Relaxed surfaces of Zr3Pd4P3 (Pnma)

Miller indices refer to the conventional cell with roughly a = 16.4 Å, b = 3.8 Å, c = 10.0 Å. A slab's termination, or an adsorbate's site, needn't be the most stable one. Unless it was free, the lattice is the bulk crystal's, which may come from another functional.

A (201) slab (24 P, 32 Pd and 24 Zr atoms), relaxed in r2SCAN:
80
Lattice="3.8334 0 0 0 25.9408 0 0 0 27.678" pbc="T T F"
P 2.875 20.475 7.661
Pd 2.875 17.957 7.792
Zr 0.958 22.358 7.817
Zr 2.875 1.205 7.943
Pd 2.875 5.859 8.518
Pd 2.875 24.22 8.497
P 2.875 14.046 8.719
P 0.958 25.656 8.69
Pd 2.875 11.655 8.783
Zr 0.958 15.861 8.92
P 0.958 7.244 8.993
P 2.875 3.512 9.083
Zr 0.958 19.34 9.258
Pd 0.958 9.697 9.706
Pd 0.958 2.071 9.849
Pd 2.875 21.631 9.848
P 2.875 17.482 10.132
Zr 0.958 12.818 10.323
Zr 0.958 4.949 10.429
Pd 0.958 23.649 10.412
Zr 2.875 7.864 10.643
Zr 2.875 0.031 10.901
Pd 2.875 15.106 10.985
P 0.958 21.191 11.299
Pd 2.875 10.72 11.51
Pd 0.958 17.115 11.559
Pd 2.875 3.094 11.67
Zr 2.875 19.4 12.032
P 0.958 9.363 12.153
P 2.875 5.514 12.265
P 2.875 13.005 12.308
Zr 2.875 22.848 12.501
P 0.958 24.739 12.599
Pd 0.958 1.269 12.671
Pd 0.958 6.995 12.793
Pd 0.958 14.465 12.97
Zr 0.958 11.614 13.648
P 0.958 18.354 13.666
Pd 0.958 20.968 13.749
Zr 0.958 4.115 13.808
Zr 2.875 16.437 13.87
Pd 2.875 25.524 13.929
P 2.875 2.197 14.012
Zr 2.875 8.937 14.03
Pd 2.875 6.086 14.708
Pd 2.875 13.556 14.885
Pd 2.875 19.282 15.007
P 2.875 21.753 15.079
Zr 0.958 23.644 15.177
P 0.958 7.546 15.37
P 0.958 15.037 15.413
P 2.875 11.188 15.525
Zr 0.958 1.151 15.646
Pd 0.958 17.458 16.008
Pd 2.875 3.436 16.119
Pd 0.958 9.831 16.168
P 2.875 25.3 16.379
Pd 0.958 5.445 16.693
Zr 0.958 20.52 16.777
Zr 0.958 12.687 17.035
Zr 2.875 15.603 17.249
Pd 2.875 22.843 17.266
Zr 2.875 7.733 17.355
P 0.958 3.069 17.546
Pd 2.875 18.48 17.829
Pd 0.958 24.86 17.83
Pd 2.875 10.854 17.971
Zr 2.875 1.211 18.419
P 0.958 17.039 18.595
P 2.875 13.308 18.685
Zr 2.875 4.69 18.758
Pd 0.958 8.896 18.895
P 0.958 6.505 18.959
P 2.875 20.836 18.988
Pd 0.958 14.692 19.16
Pd 0.958 22.272 19.181
Zr 0.958 19.346 19.735
Pd 0.958 2.594 19.886
Zr 2.875 24.134 19.861
P 0.958 0.076 20.017

A (201) slab (24 P, 32 Pd and 24 Zr atoms), relaxed in r2SCAN with the first 30 atoms held:
80
Lattice="3.8334 0 0 0 25.9408 0 0 0 27.6127" pbc="T T F"
Pd 2.875 10.702 11.498
Pd 0.958 17.116 11.586
Pd 2.875 3.101 11.745
Zr 2.875 19.425 12.044
P 0.958 9.349 12.158
P 2.875 12.983 12.325
P 2.875 5.5 12.394
Zr 2.875 22.846 12.523
P 0.958 24.73 12.669
Pd 0.958 1.287 12.756
Pd 0.958 6.972 12.9
Pd 0.958 14.48 12.938
Zr 0.958 11.602 13.674
P 0.958 18.371 13.661
Pd 0.958 20.979 13.752
Zr 0.958 4.09 13.905
Zr 2.875 16.461 13.861
Pd 2.875 25.513 14.014
P 2.875 2.18 14.105
Zr 2.875 8.949 14.092
Pd 2.875 6.071 14.827
Pd 2.875 13.58 14.865
Pd 2.875 19.264 15.01
P 2.875 21.762 15.096
Zr 0.958 23.645 15.243
P 0.958 7.569 15.441
P 0.958 15.051 15.371
P 2.875 11.202 15.608
Zr 0.958 1.126 15.722
Pd 0.958 17.45 16.021
P 2.875 20.501 7.672
Pd 2.875 17.982 7.801
Zr 0.958 22.394 7.845
Zr 2.875 1.215 8.008
Zr 2.875 8.839 8.032
Pd 2.875 24.245 8.537
Pd 2.875 5.79 8.582
Pd 2.875 11.635 8.695
P 2.875 14.061 8.744
P 0.958 7.218 8.848
P 0.958 25.683 8.782
Zr 0.958 15.889 8.942
P 2.875 3.484 9.215
Zr 0.958 19.36 9.268
Pd 0.958 9.884 9.613
Pd 0.958 2.07 9.945
Pd 2.875 21.655 9.863
P 2.875 17.507 10.147
Zr 0.958 12.852 10.303
Pd 0.958 23.672 10.456
Zr 0.958 4.975 10.552
Zr 2.875 7.823 10.806
Zr 2.875 0.047 10.972
Pd 2.875 15.127 10.999
P 0.958 21.208 11.303
Pd 2.875 3.432 16.209
Pd 0.958 9.852 16.233
P 2.875 25.248 16.5
Pd 0.958 5.456 16.779
Zr 0.958 20.514 16.791
Zr 0.958 12.718 17.031
Zr 2.875 15.61 17.229
Pd 2.875 22.796 17.231
Zr 2.875 7.769 17.426
P 0.958 3.054 17.612
Pd 2.875 18.498 17.833
Pd 0.958 24.868 17.938
Pd 2.875 10.901 18.033
Zr 2.875 1.074 18.563
P 0.958 17.048 18.578
P 2.875 13.344 18.693
Zr 2.875 4.728 18.822
P 0.958 6.544 19.035
Pd 0.958 8.934 18.961
P 2.875 20.806 18.978
Pd 0.958 22.206 19.081
Pd 0.958 14.718 19.163
Zr 0.958 19.28 19.78
Pd 0.958 2.719 19.906
P 0.958 0.204 20.026

A (001) slab (24 P, 32 Pd and 24 Zr atoms), relaxed in r2SCAN:
80
Lattice="3.8334 0 0 0 16.4594 0 0 0 34.7621" pbc="T T F"
Pd 2.875 12.996 7.754
Pd 0.958 15.287 8.077
Pd 0.958 2.957 8.232
P 0.958 8.967 8.214
Zr 2.875 0.77 8.729
P 0.958 5.369 8.652
Pd 2.875 10.306 8.737
Zr 2.875 7.27 8.841
P 2.875 14.612 9.448
Zr 0.958 12.553 9.696
Zr 2.875 4.038 10.085
P 0.958 1.785 10.269
Zr 0.958 9.264 10.786
Pd 0.958 6.122 10.986
P 2.875 11.16 10.986
Zr 0.958 15.612 11.04
P 2.875 7.496 11.615
Pd 2.875 1.372 11.701
Pd 2.875 13.534 11.803
Pd 0.958 3.415 12.175
Pd 0.958 11.614 12.584
Pd 2.875 5.344 12.931
Pd 2.875 9.537 13.051
P 2.875 15.703 13.066
P 2.875 2.917 13.744
Zr 0.958 7.411 13.701
Pd 0.958 14.334 13.733
Zr 0.958 0.995 13.972
P 0.958 10.084 14.52
Zr 2.875 12.144 14.657
Zr 0.958 4.28 15.093
P 2.875 6.335 15.23
Zr 2.875 15.446 15.776
Pd 2.875 2.102 16.031
P 0.958 13.519 16.008
Zr 2.875 9.009 16.058
P 0.958 0.732 16.678
Pd 0.958 6.87 16.71
Pd 0.958 11.114 16.79
Pd 2.875 4.813 17.207
Pd 2.875 13.043 17.555
Pd 0.958 2.884 17.972
P 0.958 8.962 18.084
Pd 0.958 15.1 18.052
Zr 2.875 0.779 18.704
Pd 2.875 10.332 18.731
P 0.958 5.289 18.754
Zr 2.875 7.216 18.986
P 2.875 14.565 19.532
Zr 0.958 12.51 19.669
Zr 2.875 3.914 20.105
P 0.958 1.855 20.242
Zr 0.958 9.225 20.79
Pd 0.958 6.104 21.029
P 2.875 11.147 21.018
Zr 0.958 15.641 21.061
Pd 2.875 1.308 21.711
P 2.875 7.473 21.696
Pd 2.875 13.573 21.831
Pd 0.958 3.385 22.178
Pd 0.958 11.644 22.587
Pd 2.875 5.304 22.96
Pd 2.875 9.601 23.061
P 2.875 15.726 23.147
Zr 0.958 7.382 23.722
P 2.875 2.93 23.777
Pd 0.958 14.352 23.776
Zr 0.958 1.034 23.976
P 0.958 10.015 24.493
Zr 2.875 12.268 24.677
Zr 0.958 4.323 25.066
P 2.875 6.383 25.314
Zr 2.875 15.499 25.921
Pd 2.875 2.076 26.025
Zr 2.875 9 26.033
P 0.958 13.599 26.11
P 0.958 0.738 26.548
Pd 0.958 11.187 26.531
Pd 0.958 7.057 26.685
Pd 2.875 4.767 27.008

A (102) slab (36 P, 48 Pd and 36 Zr atoms), relaxed in r2SCAN:
120
Lattice="3.8334 0 0 0 34.4115 0 0 0 29.012" pbc="T T F"
P 2.875 0.917 7.623
Pd 2.875 12.849 7.712
P 0.958 29.662 7.926
Pd 2.875 22.44 8.129
Pd 2.875 31.092 8.051
Pd 2.875 25.3 8.431
Zr 0.958 33.639 8.363
Zr 2.875 15.834 8.531
Pd 0.958 6.954 8.624
P 0.958 17.619 8.618
Zr 2.875 19.396 8.595
Zr 0.958 2.434 8.667
Pd 2.875 4.687 8.731
P 0.958 13.966 8.721
P 0.958 21.287 8.804
Pd 2.875 9.059 8.895
Zr 0.958 11.204 8.879
Zr 2.875 28.217 8.984
P 0.958 26.306 9.315
Pd 0.958 23.761 9.677
P 2.875 32.575 9.92
P 2.875 6.842 10.016
Pd 2.875 0.69 10.067
Zr 0.958 30.717 10.29
P 2.875 3.137 10.571
Zr 2.875 13.439 10.601
P 2.875 10.68 10.653
Zr 0.958 5.093 10.834
Pd 0.958 15.706 10.769
Pd 2.875 17.673 10.816
Pd 0.958 19.764 10.799
Zr 2.875 21.97 10.857
Zr 0.958 8.588 11.074
Zr 2.875 25.439 11.242
Pd 0.958 27.717 11.343
Pd 0.958 33.479 11.3
Pd 0.958 2.032 11.579
P 2.875 29.227 11.579
Pd 0.958 11.531 11.882
P 0.958 23.455 12.03
P 2.875 19.664 12.356
Pd 2.875 31.628 12.378
Pd 2.875 6.788 12.49
P 0.958 13.922 12.581
Pd 2.875 15.432 12.786
Pd 2.875 9.696 12.939
Zr 0.958 17.748 13.02
Zr 2.875 0.192 13.153
Zr 2.875 3.702 13.201
Pd 0.958 25.521 13.394
P 0.958 5.628 13.518
Pd 2.875 23.404 13.546
Pd 2.875 27.586 13.465
Zr 0.958 21.153 13.571
Zr 0.958 29.794 13.599
P 0.958 32.613 13.629
Zr 2.875 12.496 13.935
P 0.958 1.906 13.998
Pd 0.958 8.057 14.177
P 0.958 10.584 14.277
P 2.875 16.844 14.735
Pd 2.875 19.371 14.835
P 2.875 25.522 15.014
Zr 0.958 14.932 15.077
Zr 2.875 6.275 15.441
P 2.875 29.226 15.383
Zr 2.875 32.045 15.412
Pd 0.958 4.024 15.466
P 2.875 21.8 15.494
Pd 0.958 34.253 15.547
Pd 2.875 1.907 15.618
Zr 0.958 23.725 15.811
Zr 0.958 27.236 15.858
Zr 2.875 9.68 15.992
Pd 0.958 17.732 16.073
Pd 0.958 11.996 16.226
P 2.875 13.506 16.431
Pd 0.958 20.64 16.522
Pd 0.958 30.211 16.634
P 0.958 7.764 16.656
P 2.875 3.973 16.982
Pd 2.875 15.897 17.13
Pd 2.875 25.396 17.433
P 0.958 32.613 17.433
Pd 2.875 28.36 17.712
Pd 2.875 34.122 17.669
Zr 0.958 1.989 17.77
Zr 2.875 18.84 17.938
Zr 0.958 5.458 18.155
Pd 2.875 7.663 18.212
Pd 0.958 9.755 18.196
Pd 2.875 11.722 18.243
Zr 2.875 22.335 18.178
Zr 0.958 13.989 18.411
P 0.958 16.748 18.359
P 0.958 24.291 18.441
Zr 2.875 31.123 18.722
Pd 0.958 26.738 18.945
P 0.958 20.586 18.996
P 0.958 29.264 19.092
Pd 2.875 3.667 19.335
P 2.875 1.122 19.697
Zr 0.958 33.623 20.028
Zr 2.875 16.224 20.133
Pd 0.958 18.368 20.117
P 2.875 6.141 20.208
P 2.875 13.462 20.291
Pd 0.958 22.741 20.281
Zr 2.875 24.994 20.345
Zr 0.958 8.032 20.417
P 2.875 9.809 20.394
Pd 2.875 20.474 20.388
Zr 0.958 11.594 20.481
Pd 0.958 2.128 20.581
Zr 2.875 28.201 20.649
Pd 0.958 4.987 20.883
Pd 0.958 30.747 20.961
P 2.875 32.177 21.086
Pd 0.958 14.579 21.3
P 0.958 26.511 21.389

A (101) slab (24 P, 32 Pd and 24 Zr atoms), relaxed in r2SCAN with the first 40 atoms held:
80
Lattice="3.8334 0 0 0 19.2721 0 0 0 31.7883" pbc="T T F"
Zr 2.875 16.137 11.79
Pd 2.875 10.243 11.942
Pd 0.958 5.402 12.12
Zr 0.958 18.779 12.272
Pd 0.958 2.467 12.527
P 0.958 14.389 12.608
P 0.958 9.401 13.19
Pd 0.958 11.923 13.19
Zr 2.875 7.43 13.315
Pd 2.875 0.981 14.049
P 2.875 17.764 13.966
Zr 2.875 4.032 14.052
Pd 0.958 16.268 14.141
P 0.958 5.901 14.494
Zr 2.875 13.924 14.472
Zr 2.875 10.502 14.896
P 0.958 2.203 15.012
Pd 0.958 8.333 15.44
P 0.958 12.231 15.657
Zr 0.958 18.775 15.726
Pd 2.875 6.299 16.062
Pd 2.875 16.607 16.207
Pd 0.958 4.253 16.418
Pd 0.958 14.56 16.562
Zr 2.875 2.085 16.898
P 2.875 8.628 16.968
Pd 2.875 12.527 17.184
P 2.875 18.657 17.612
Zr 0.958 10.358 17.728
P 2.875 14.959 18.13
Zr 0.958 6.936 18.152
Pd 2.875 4.591 18.483
Pd 0.958 0.607 18.575
Zr 0.958 16.828 18.572
P 0.958 3.096 18.659
Zr 0.958 13.429 19.309
Pd 2.875 8.937 19.434
P 2.875 11.459 19.434
P 2.875 6.471 20.016
Pd 2.875 18.393 20.097
Pd 2.875 1.128 7.673
Pd 2.875 11.539 8.04
Pd 0.958 9.299 8.137
Pd 0.958 18.342 8.056
P 2.875 3.401 8.406
Zr 2.875 16.277 8.48
Pd 2.875 7.227 8.756
P 2.875 13.705 8.814
Zr 0.958 5.094 9.168
Zr 0.958 1.764 9.533
P 2.875 9.654 9.521
Pd 0.958 14.585 9.983
Pd 2.875 18.711 10.028
Zr 0.958 11.684 10.058
P 0.958 17.1 10.134
Zr 0.958 8.197 10.723
Pd 2.875 3.706 10.871
P 2.875 6.204 10.906
P 2.875 1.305 11.505
Pd 2.875 13.189 11.526
Zr 2.875 2.088 20.379
Pd 2.875 15.419 20.518
Pd 0.958 10.611 20.699
Zr 0.958 4.742 20.875
Pd 0.958 7.739 21.049
P 0.958 0.332 21.182
Pd 0.958 17.101 21.644
P 0.958 14.594 21.751
Zr 2.875 12.579 21.946
Pd 2.875 6.346 22.558
Zr 2.875 9.225 22.615
Pd 0.958 2.215 22.66
P 2.875 3.696 22.658
Zr 2.875 18.945 22.967
P 0.958 11.075 23.107
Zr 2.875 15.763 23.4
P 0.958 7.463 23.655
Pd 0.958 13.456 23.823
Zr 0.958 4.891 23.955
P 0.958 17.469 24.073

A (100) slab (12 P, 16 Pd and 12 Zr atoms), relaxed in r2SCAN with the first 20 atoms held:
40
Lattice="3.8334 0 0 0 10.0251 0 0 0 31.4371" pbc="T T F"
Zr 0.958 0.893 11.805
Zr 2.875 6.184 12.01
P 0.958 8.214 12.062
P 2.875 1.811 13.553
Zr 0.958 3.841 13.606
Zr 2.875 9.132 13.811
Pd 0.958 6.848 14.145
P 2.875 5.39 14.687
Pd 0.958 1.183 14.922
Pd 2.875 3.123 15.707
P 0.958 8.921 15.73
Pd 2.875 7.375 16.205
Zr 0.958 5.258 16.749
Zr 2.875 0.246 17.096
Pd 0.958 2.362 17.64
P 2.875 3.909 18.116
Pd 0.958 8.136 18.138
Pd 2.875 6.196 18.924
P 0.958 0.377 19.158
Pd 2.875 1.835 19.7
P 0.958 6.179 7.586
Pd 2.875 7.662 8.053
Zr 0.958 9.515 8.652
Zr 2.875 4.916 8.902
P 2.875 1.104 9.532
Pd 0.958 2.565 9.496
Pd 0.958 6.917 9.975
Pd 2.875 8.928 10.71
P 0.958 4.573 10.921
Pd 2.875 3.136 11.485
Zr 0.958 4.128 20.044
Zr 2.875 8.838 20.217
P 0.958 6.806 20.348
P 2.875 3.284 21.735
Zr 0.958 1.109 21.834
Zr 2.875 5.977 22.057
Pd 0.958 8.154 22.377
P 2.875 9.548 22.813
Pd 0.958 3.949 23
Pd 2.875 1.836 23.666

A (301) slab (36 P, 48 Pd and 36 Zr atoms), relaxed in r2SCAN:
120
Lattice="3.8334 0 0 0 34.2847 0 0 0 29.0076" pbc="T T F"
P 0.958 32.736 7.646
Pd 2.875 17.102 7.73
Zr 2.875 12.459 7.992
P 0.958 18.55 7.964
Pd 0.958 4.632 8.093
Pd 0.958 21.058 8.223
P 0.958 2.12 8.297
Zr 2.875 0.234 8.392
Zr 0.958 24.131 8.465
Pd 2.875 26.566 8.481
Zr 2.875 31.118 8.595
P 2.875 5.936 8.732
Zr 0.958 7.778 8.67
P 2.875 14.913 8.732
Pd 0.958 28.624 8.699
P 0.958 11.15 9.025
Pd 2.875 9.713 9.062
Pd 2.875 3.14 9.437
Zr 2.875 19.445 9.48
Pd 0.958 13.64 9.735
Pd 2.875 22.399 9.692
Zr 0.958 16.562 9.786
P 2.875 24.799 10.072
Pd 0.958 32.966 10.053
P 0.958 30.346 10.339
Pd 0.958 26.39 10.482
P 0.958 21.218 10.664
Zr 0.958 5.003 10.754
Pd 2.875 7.324 10.799
Zr 2.875 28.504 10.868
Zr 0.958 1.579 10.956
Pd 0.958 9.452 11.043
Zr 2.875 11.834 11.132
P 2.875 33.988 11.138
Pd 2.875 14.976 11.351
P 2.875 17.455 11.489
Pd 2.875 31.473 11.474
Pd 0.958 19.006 11.746
Zr 0.958 23.705 11.688
P 2.875 3.412 11.847
P 0.958 7.245 12.341
Pd 2.875 25.839 12.477
Zr 2.875 21.159 12.57
Pd 0.958 13.372 12.654
P 0.958 27.394 12.683
Pd 0.958 29.873 12.831
P 0.958 10.93 13.017
Zr 0.958 33.063 13.026
Pd 2.875 1.178 13.122
Zr 2.875 9.046 13.24
Zr 0.958 16.365 13.269
Pd 0.958 3.24 13.381
Zr 2.875 5.608 13.407
P 2.875 23.652 13.665
P 2.875 14.51 13.816
Pd 2.875 18.473 13.797
Pd 2.875 11.927 14.197
P 0.958 20.044 14.164
Zr 2.875 28.244 14.345
Pd 2.875 31.218 14.456
Pd 0.958 22.44 14.552
Zr 0.958 25.414 14.662
Pd 0.958 7.446 14.811
P 2.875 33.615 14.843
Pd 0.958 0.901 15.211
P 0.958 4.863 15.191
P 0.958 30.006 15.343
Zr 0.958 13.766 15.6
Pd 2.875 16.134 15.626
Zr 2.875 3.008 15.738
Zr 0.958 10.328 15.768
Pd 0.958 18.196 15.886
P 2.875 8.444 15.991
Zr 2.875 20.595 15.981
Pd 2.875 23.785 16.176
P 2.875 26.264 16.325
Pd 2.875 6.002 16.354
Zr 0.958 32.499 16.438
Pd 0.958 27.819 16.53
P 2.875 12.129 16.666
P 0.958 15.961 17.16
Pd 2.875 0.368 17.262
Zr 2.875 29.953 17.32
P 0.958 1.918 17.519
Pd 0.958 22.186 17.534
Pd 0.958 4.398 17.657
Zr 0.958 7.54 17.875
P 0.958 19.67 17.87
Pd 2.875 9.921 17.965
Zr 2.875 17.795 18.051
Zr 0.958 25.154 18.14
Pd 0.958 12.05 18.209
Zr 2.875 14.37 18.254
P 2.875 32.44 18.344
Pd 2.875 27.268 18.525
P 2.875 23.313 18.669
P 0.958 28.859 18.936
Pd 2.875 20.692 18.954
Zr 2.875 2.812 19.222
Pd 2.875 5.733 19.273
Pd 0.958 31.26 19.315
Zr 0.958 34.213 19.528
Pd 0.958 16.234 19.571
Pd 0.958 9.66 19.945
P 2.875 8.223 19.983
P 0.958 4.461 20.276
Zr 2.875 11.596 20.338
P 0.958 13.437 20.276
Pd 2.875 25.034 20.309
Zr 0.958 22.541 20.413
Pd 0.958 27.092 20.527
Zr 2.875 29.527 20.542
Zr 0.958 19.139 20.615
P 2.875 17.253 20.711
Pd 2.875 32.6 20.784
Pd 2.875 14.742 20.914
P 2.875 0.824 21.044
Zr 0.958 6.914 21.015
Pd 0.958 2.271 21.277
P 2.875 20.922 21.362

A (401) slab (36 P, 48 Pd and 36 Zr atoms), relaxed in r2SCAN:
120
Lattice="3.8334 0 0 0 43.347 0 0 0 26.5541" pbc="T T F"
P 0.958 34.467 7.702
Zr 0.958 0.437 7.761
P 0.958 3.831 7.825
Pd 2.875 2.385 7.93
P 0.958 38.165 8.047
Pd 2.875 24.457 8.109
P 2.875 41.925 8.134
Zr 0.958 9.151 8.184
Pd 0.958 6.248 8.254
P 0.958 14.316 8.291
Zr 2.875 36.369 8.265
Zr 2.875 32.976 8.845
Pd 2.875 39.418 8.803
Zr 0.958 16.724 8.956
Pd 2.875 28.438 9.242
Pd 0.958 30.488 9.227
P 2.875 10.442 9.332
Zr 0.958 25.986 9.315
Pd 2.875 18.819 9.423
Pd 2.875 7.79 9.514
Pd 0.958 12.058 9.453
P 0.958 20.301 9.517
Pd 0.958 22.857 9.513
Zr 2.875 4.776 9.575
Pd 2.875 0.272 9.91
Pd 0.958 2.381 9.947
Zr 2.875 14.195 10.033
Zr 0.958 41.281 9.956
Pd 0.958 34.959 10.075
P 0.958 32.388 10.655
Zr 0.958 37.971 10.656
P 2.875 16.784 10.793
Pd 2.875 24.415 10.915
Zr 2.875 21.397 10.979
P 2.875 26.842 10.98
P 2.875 36.109 11.029
Pd 0.958 6.478 11.114
Zr 0.958 9.551 11.269
Pd 0.958 28.448 11.266
P 2.875 39.823 11.3
P 0.958 0.333 11.404
Zr 2.875 30.609 11.377
Pd 2.875 11.656 11.549
P 0.958 4.1 11.682
Zr 0.958 18.617 11.673
Pd 2.875 33.637 11.665
P 0.958 13.226 11.801
Pd 0.958 15.672 11.923
P 0.958 23.3 11.933
Zr 2.875 2.259 12.113
P 2.875 7.753 12.067
Zr 2.875 42.169 12.625
Pd 2.875 5.221 12.743
Zr 0.958 25.915 12.698
Pd 2.875 37.773 12.865
Pd 0.958 39.854 12.871
Zr 0.958 35.405 13.02
P 2.875 19.671 13.211
Pd 0.958 32.198 13.203
Pd 0.958 21.253 13.254
Pd 2.875 28.143 13.3
P 0.958 29.725 13.343
Pd 2.875 17.198 13.352
Zr 2.875 13.991 13.534
Pd 2.875 9.542 13.683
Pd 0.958 11.623 13.689
Pd 0.958 0.828 13.812
Zr 0.958 7.227 13.929
Zr 2.875 23.481 13.856
Zr 0.958 3.79 14.441
P 0.958 41.643 14.487
P 2.875 26.096 14.621
Pd 2.875 33.723 14.631
P 2.875 36.17 14.753
P 2.875 1.949 14.872
Pd 0.958 15.759 14.889
Zr 2.875 30.778 14.881
Pd 0.958 37.739 15.005
P 2.875 5.716 15.15
Zr 0.958 18.786 15.177
P 0.958 9.573 15.254
Pd 2.875 20.948 15.288
Zr 2.875 39.845 15.285
Pd 2.875 42.917 15.44
P 0.958 13.286 15.526
P 0.958 22.554 15.574
Pd 0.958 24.981 15.639
Zr 0.958 27.998 15.575
P 0.958 32.612 15.761
Zr 2.875 11.425 15.899
P 2.875 17.008 15.9
Pd 2.875 14.437 16.479
Zr 0.958 35.201 16.521
Pd 2.875 3.668 16.607
Pd 0.958 5.777 16.644
Zr 2.875 8.115 16.599
Zr 0.958 1.273 16.979
Pd 2.875 26.538 17.041
P 2.875 29.095 17.037
Pd 0.958 41.606 17.04
Pd 0.958 30.577 17.131
Pd 2.875 37.338 17.102
Zr 2.875 23.41 17.24
P 0.958 38.954 17.222
Pd 2.875 18.907 17.327
Pd 0.958 20.958 17.312
Zr 2.875 32.672 17.598
Zr 0.958 16.42 17.709
Pd 0.958 9.978 17.751
Zr 0.958 13.027 18.289
P 2.875 35.08 18.263
Pd 2.875 43.148 18.3
P 0.958 7.471 18.42
Pd 0.958 24.939 18.445
Zr 2.875 40.245 18.371
P 2.875 11.231 18.507
Pd 0.958 3.664 18.624
P 2.875 2.218 18.729
Zr 2.875 5.612 18.793
P 2.875 14.929 18.852

A (302) slab (36 P, 48 Pd and 36 Zr atoms), relaxed in r2SCAN:
120
Lattice="3.8334 0 0 0 44.5889 0 0 0 26.081" pbc="T T F"
P 0.958 0.041 7.7
P 0.958 23.791 7.983
Pd 2.875 34.787 7.979
Pd 0.958 14.644 8.09
Pd 0.958 42.143 8.075
Pd 0.958 18.599 8.181
Pd 2.875 28.338 8.173
P 2.875 37.334 8.219
P 2.875 3.795 8.325
Pd 0.958 7.772 8.271
P 0.958 12.009 8.439
P 2.875 30.726 8.388
Zr 0.958 39.227 8.628
Zr 0.958 32.508 8.806
Zr 2.875 10.16 8.902
Zr 2.875 16.765 8.919
Pd 0.958 26.257 8.859
Zr 0.958 2.123 9.118
Pd 0.958 5.054 9.085
Zr 0.958 21.51 9.098
Zr 2.875 43.853 9.234
Zr 2.875 24.33 9.599
Zr 0.958 35.968 9.609
Pd 2.875 40.885 9.59
Zr 2.875 13.384 9.8
Zr 0.958 29.3 9.829
Pd 2.875 19.596 9.905
P 2.875 33.981 10.204
Zr 2.875 6.885 10.256
P 0.958 8.857 10.323
P 0.958 15.283 10.365
Pd 2.875 38.133 10.549
P 0.958 42.293 10.507
Pd 2.875 3.783 10.825
Pd 0.958 11.401 10.836
Pd 0.958 17.718 10.846
Pd 2.875 27.068 10.761
Pd 2.875 31.493 10.761
P 2.875 21.871 10.881
P 2.875 1.359 11.044
P 0.958 25.676 11.27
P 0.958 5.249 11.505
Pd 0.958 39.968 11.48
Pd 0.958 33.413 11.557
Pd 0.958 44.504 11.596
Pd 0.958 23.254 11.663
Pd 2.875 9.49 11.762
Pd 2.875 15.805 11.766
P 2.875 29.246 11.824
P 0.958 37.491 11.92
P 2.875 11.975 12.235
P 2.875 18.408 12.27
Zr 0.958 20.318 12.285
Zr 2.875 35.61 12.367
Zr 2.875 42.23 12.352
Pd 0.958 7.538 12.524
Pd 0.958 30.62 12.648
Zr 0.958 2.668 12.705
Zr 0.958 13.792 12.676
Zr 0.958 27.708 13.001
Zr 2.875 25.015 13.08
Zr 2.875 5.467 13.376
Pd 2.875 22.103 13.433
Zr 2.875 38.932 13.405
Pd 2.875 0.596 13.557
Zr 0.958 10.493 13.729
Zr 0.958 17.113 13.714
Zr 2.875 32.406 13.796
P 0.958 34.315 13.811
P 0.958 40.748 13.846
P 2.875 15.233 14.161
P 0.958 23.478 14.257
Pd 0.958 36.918 14.315
Pd 0.958 43.233 14.319
Pd 2.875 29.47 14.418
Pd 2.875 8.219 14.485
Pd 2.875 19.31 14.524
P 2.875 2.885 14.576
Pd 2.875 12.755 14.601
P 2.875 27.047 14.811
P 0.958 6.776 15.037
P 0.958 30.852 15.2
Pd 2.875 35.005 15.235
Pd 2.875 41.322 15.245
Pd 0.958 4.351 15.256
Pd 0.958 21.231 15.32
Pd 0.958 25.655 15.32
Pd 0.958 14.591 15.532
P 2.875 10.43 15.574
P 2.875 37.44 15.716
Zr 0.958 1.25 15.825
P 2.875 43.866 15.758
P 0.958 18.743 15.877
Pd 0.958 33.127 16.176
Zr 2.875 23.424 16.252
Zr 0.958 39.339 16.281
Pd 0.958 11.838 16.491
Zr 2.875 16.755 16.472
Zr 0.958 28.393 16.482
Zr 0.958 8.87 16.847
Pd 2.875 3.08 16.996
Zr 2.875 6.011 16.963
Zr 2.875 31.213 16.983
Pd 2.875 26.467 17.222
Zr 0.958 35.959 17.162
Zr 0.958 42.563 17.179
Zr 2.875 20.216 17.275
Zr 2.875 13.496 17.453
P 2.875 40.714 17.642
P 0.958 21.998 17.693
Pd 2.875 0.363 17.81
P 0.958 4.34 17.756
P 0.958 15.389 17.862
Pd 0.958 24.386 17.908
Pd 2.875 34.125 17.9
Pd 2.875 10.58 18.006
Pd 2.875 38.079 17.991
Pd 0.958 17.936 18.102
P 2.875 28.932 18.098
P 2.875 8.093 18.381
